Relaxed structures: P63/mmc Tm(0001) on P63mc GaN(10-10)

3 cells of Tm(0001) on 2 of GaN(10-10), with [01-10] along [1-21-3]; the film is strained by +3.6% and −2.6% in the plane and −0.3% along its normal. The learned potential PET-MAD placed the film on the substrate, for up to three pairs of terminations. DFT then relaxed up to 6 Å on each side of the interface, with the rest of the substrate held and the rest of the film rigid, and the same atoms of each slab alone.

The interface (Ga28N28Tm15), relaxed in r2SCAN+rVV10:
71
Lattice="3.1824 5.1828 0 -3.1824 5.1828 0 0 0 44.8" pbc="T T F"
N 0 3.224 6.873
N 0 8.407 6.873
Ga -0.001 5.015 7.137
Ga -0.001 10.198 7.137
Ga -1.59 2.605 7.677
Ga 1.593 2.605 7.677
N -1.592 5.841 7.751
N 1.591 5.841 7.751
N -1.59 3.223 9.598
N 1.592 3.223 9.598
Ga -1.592 5.163 9.652
Ga 1.59 5.163 9.652
N -0.002 0.646 10.515
Ga 0.001 2.606 10.505
N -0.002 5.829 10.515
Ga 0.001 7.788 10.505
Ga 0 0 12.354
N 0 3.23 12.354
Ga 0 5.183 12.354
N 0 8.413 12.354
Ga -1.591 2.591 13.273
Ga 1.591 2.591 13.273
N -1.591 5.822 13.273
N 1.591 5.822 13.273
N -1.591 3.23 15.11
N 1.591 3.23 15.11
Ga -1.591 5.183 15.11
Ga 1.591 5.183 15.11
N 0 0.639 16.029
Ga 0 2.591 16.029
N 0 5.822 16.029
Ga 0 7.774 16.029
Ga 0 0 17.866
N 0 3.23 17.866
Ga 0 5.183 17.866
N 0 8.413 17.866
Ga -1.591 2.591 18.785
Ga 1.591 2.591 18.785
N -1.591 5.822 18.785
N 1.591 5.822 18.785
N -1.58 3.232 20.615
N 1.589 3.231 20.616
Ga -1.596 5.179 20.618
Ga 1.602 5.179 20.617
N 0.004 5.832 21.514
Ga 0.005 7.775 21.511
N 0.002 0.636 21.571
Ga 0.004 2.597 21.561
Ga 0.004 5.241 23.329
N 0.012 8.358 23.339
N 0.011 3.271 23.377
Ga 0.004 10.302 23.39
Ga -1.595 2.637 24.39
N -1.583 5.736 24.434
N 1.596 5.747 24.442
Ga -1.559 7.815 24.385
Tm 0.059 4.48 26.078
Tm 0.035 0.974 26.172
Tm -0.011 7.94 26.901
Tm 1.858 4.571 29.205
Tm -1.117 2.78 29.282
Tm -1.286 6.137 29.26
Tm -0.123 1.028 31.964
Tm -0.123 4.484 31.964
Tm -0.123 7.939 31.964
Tm -1.242 2.756 34.852
Tm 1.94 4.484 34.852
Tm -1.242 6.211 34.852
Tm -0.112 1.017 37.624
Tm -0.112 4.472 37.624
Tm -0.113 7.927 37.624

The strained slab of P63/mmc Tm(0001) alone (Tm15), relaxed in r2SCAN+rVV10:
15
Lattice="3.1824 5.1828 0 -3.1824 5.1828 0 0 0 25.6" pbc="T T F"
Tm -0.045 1.044 7.367
Tm -0.045 4.499 7.364
Tm -0.045 7.954 7.363
Tm -1.171 2.773 10.059
Tm 2.012 4.501 10.059
Tm -1.17 6.229 10.059
Tm -0.048 1.046 12.813
Tm -0.048 4.501 12.813
Tm -0.048 7.956 12.813
Tm -1.167 2.773 15.701
Tm 2.015 4.501 15.701
Tm -1.167 6.228 15.701
Tm -0.038 1.034 18.473
Tm -0.038 4.489 18.473
Tm -0.038 7.944 18.473
